Relaxed structures: Fm-3m RbBr(100) on R-3m RbLaO2(10-14)

5 cells of RbBr(100) on 4 of RbLaO2(10-14), with [031] along [4-40-1]; the film is strained by +1.6% and −2.9% in the plane and +0.4% along its normal. The learned potential PET-MAD placed the film on the substrate, for up to three pairs of terminations. DFT then relaxed up to 6 Å on each side of the interface, with the rest of the substrate held and the rest of the film rigid, and the same atoms of each slab alone.

The interface (30 Br, 28 La, 56 O and 58 Rb atoms), relaxed in r2SCAN+rVV10:
172
Lattice="7.4447 7.7844 0 -7.4447 7.7844 0 0 0 50.4" pbc="T T F"
Rb -3.719 4.903 6.727
Rb 0.004 4.903 6.727
Rb 3.726 4.903 6.727
Rb 0.004 12.687 6.727
O -5.585 7.276 6.929
O -1.862 7.276 6.929
O 1.86 7.276 6.929
O 5.582 7.276 6.929
La -0.002 0.943 7.045
La -3.724 8.727 7.045
La -0.002 8.727 7.045
La 3.721 8.727 7.045
O -1.861 2.611 7.227
O 1.861 2.611 7.227
O -1.861 10.395 7.227
O 1.861 10.395 7.227
O 0.003 1.218 9.369
O -3.72 9.002 9.369
O 0.003 9.002 9.369
O 3.725 9.002 9.369
La -1.864 2.841 9.596
La 1.858 2.841 9.596
La -1.864 10.625 9.596
La 1.858 10.625 9.596
Rb -5.58 6.656 9.663
Rb -1.858 6.656 9.663
Rb 1.865 6.656 9.663
Rb 5.587 6.656 9.663
O -3.722 4.396 9.874
O 0 4.396 9.874
O 3.723 4.396 9.874
O 0 12.181 9.874
O -1.861 2.97 12.087
O 1.861 2.97 12.087
O -1.861 10.754 12.087
O 1.861 10.754 12.087
Rb 0 0.664 12.325
La -3.722 4.557 12.325
La 0 4.557 12.325
La 3.722 4.557 12.325
Rb -3.722 8.449 12.325
Rb 0 8.449 12.325
Rb 3.722 8.449 12.325
La 0 12.341 12.325
O -5.583 6.144 12.563
O -1.861 6.144 12.563
O 1.861 6.144 12.563
O 5.583 6.143 12.563
O -3.722 4.75 14.774
O 0 4.75 14.774
O 3.722 4.75 14.774
O 0 12.534 14.774
Rb -1.861 2.445 15.012
Rb 1.861 2.444 15.012
La -5.583 6.337 15.012
La -1.861 6.337 15.012
La 1.861 6.337 15.012
La 5.583 6.337 15.012
Rb -1.861 10.229 15.012
Rb 1.861 10.229 15.012
O 0 0.139 15.25
O -3.722 7.923 15.25
O 0 7.923 15.25
O 3.722 7.923 15.25
O -5.583 6.53 17.462
O -1.861 6.53 17.462
O 1.861 6.53 17.462
O 5.583 6.53 17.462
La 0 0.332 17.7
Rb -3.722 4.224 17.7
Rb 0 4.224 17.7
Rb 3.722 4.224 17.7
La -3.722 8.117 17.7
La 0 8.117 17.7
La 3.722 8.117 17.7
Rb 0 12.009 17.7
O -5.583 9.703 17.938
O -1.861 9.703 17.938
O 1.861 9.703 17.938
O 5.583 9.703 17.938
O 0.012 0.512 20.153
O -3.69 8.297 20.16
O -0.005 8.304 20.172
O 3.693 8.304 20.16
Rb 1.818 6.006 20.322
Rb 5.605 6.029 20.3
La -1.881 2.065 20.429
La 1.868 2.066 20.383
Rb -5.551 6.018 20.445
La -1.835 9.874 20.406
Rb -1.855 5.991 20.459
La 1.856 9.876 20.456
O -3.709 11.507 20.58
O -0.021 3.664 20.685
O 0.03 11.514 20.681
O 3.717 11.482 20.743
O 1.961 2.295 22.733
O -1.883 2.22 22.801
O -1.853 10.176 22.789
La 3.729 4.019 22.86
O 1.791 10.097 22.879
La 0.044 3.812 23.018
O 1.796 5.356 23.01
La -0.03 11.799 23.025
O -1.878 13.274 22.985
La -3.709 3.88 23.121
Rb -0.001 0.024 23.202
Rb 3.619 7.753 23.187
Rb -3.643 7.891 23.219
Rb -0.018 7.719 23.265
O 1.916 13.214 23.343
O -1.798 5.285 23.38
Rb -5.235 6.336 26.128
Br 0.644 1.952 26.227
Rb -0.915 5.18 26.27
Br 2.212 6.651 26.444
Br -2.318 8.229 26.418
Rb 0.761 9.676 26.422
Br 3.761 11.074 26.433
Br -0.768 12.656 26.437
Rb 5.265 8.02 26.515
Rb -3.838 11.264 26.549
Br -5.242 6.534 29.72
Rb 0.715 1.865 29.754
Br -0.773 4.979 29.771
Rb 2.188 6.551 29.847
Rb -2.27 8.086 29.824
Br 5.193 8.078 29.849
Br 0.719 9.65 29.824
Rb 3.701 11.213 29.837
Rb -0.75 12.748 29.849
Br -3.756 11.219 29.862
Br 0.72 1.862 33.246
Rb -0.768 4.976 33.246
Rb -5.235 6.533 33.246
Br 2.209 6.533 33.246
Br -2.257 8.09 33.246
Rb 5.187 8.09 33.246
Rb 0.721 9.646 33.246
Rb -3.746 11.203 33.246
Br 3.698 11.203 33.246
Br -0.768 12.76 33.246
Rb 0.72 1.862 36.686
Br -0.768 4.976 36.686
Br -5.235 6.533 36.686
Rb 2.209 6.533 36.686
Rb -2.257 8.09 36.686
Br 5.187 8.09 36.686
Br 0.721 9.646 36.686
Br -3.746 11.203 36.686
Rb 3.698 11.203 36.686
Rb -0.768 12.76 36.686
Br 0.728 1.873 40.128
Rb -0.76 4.984 40.134
Rb -5.227 6.541 40.134
Br 2.217 6.544 40.128
Br -2.25 8.101 40.128
Rb 5.196 8.098 40.134
Rb 0.729 9.655 40.134
Rb -3.738 11.212 40.134
Br 3.706 11.214 40.128
Br -0.761 12.771 40.128
Rb 0.721 1.869 43.552
Br -0.769 4.986 43.551
Br -5.236 6.543 43.551
Rb 2.21 6.539 43.552
Rb -2.257 8.096 43.552
Br 5.186 8.1 43.551
Br 0.72 9.657 43.551
Br -3.747 11.213 43.551
Rb 3.699 11.21 43.552
Rb -0.768 12.767 43.552

The strained slab of Fm-3m RbBr(100) alone (30 Br and 30 Rb atoms), relaxed in r2SCAN+rVV10:
60
Lattice="7.4447 7.7844 0 -7.4447 7.7844 0 0 0 30.24" pbc="T T F"
Br 0.754 1.84 6.533
Rb -0.734 4.952 6.529
Rb -5.201 6.509 6.529
Br 2.243 6.511 6.533
Br -2.224 8.068 6.533
Rb 5.221 8.066 6.529
Rb 0.755 9.623 6.529
Rb -3.712 11.18 6.529
Br 3.732 11.181 6.533
Br -0.735 12.738 6.533
Rb 0.755 1.837 9.962
Br -0.734 4.952 9.964
Br -5.201 6.509 9.964
Rb 2.244 6.508 9.962
Rb -2.222 8.064 9.962
Br 5.222 8.066 9.964
Br 0.755 9.623 9.964
Br -3.712 11.179 9.964
Rb 3.733 11.178 9.962
Rb -0.734 12.735 9.962
Br 0.754 1.835 13.405
Rb -0.734 4.949 13.405
Rb -5.201 6.506 13.405
Br 2.244 6.506 13.405
Br -2.223 8.063 13.405
Rb 5.221 8.063 13.405
Rb 0.754 9.62 13.405
Rb -3.712 11.177 13.405
Br 3.732 11.177 13.405
Br -0.734 12.734 13.405
Rb 0.754 1.835 16.845
Br -0.734 4.949 16.845
Br -5.201 6.506 16.845
Rb 2.244 6.506 16.845
Rb -2.223 8.063 16.845
Br 5.221 8.063 16.845
Br 0.754 9.62 16.845
Br -3.712 11.177 16.845
Rb 3.732 11.177 16.845
Rb -0.734 12.734 16.845
Br 0.762 1.846 20.287
Rb -0.726 4.957 20.293
Rb -5.193 6.514 20.293
Br 2.251 6.517 20.287
Br -2.216 8.074 20.287
Rb 5.23 8.071 20.293
Rb 0.763 9.628 20.293
Rb -3.704 11.185 20.293
Br 3.74 11.188 20.287
Br -0.727 12.745 20.287
Rb 0.755 1.842 23.711
Br -0.735 4.959 23.71
Br -5.202 6.516 23.71
Rb 2.244 6.513 23.711
Rb -2.223 8.069 23.711
Br 5.22 8.073 23.71
Br 0.754 9.63 23.71
Br -3.713 11.187 23.71
Rb 3.733 11.183 23.711
Rb -0.734 12.74 23.711
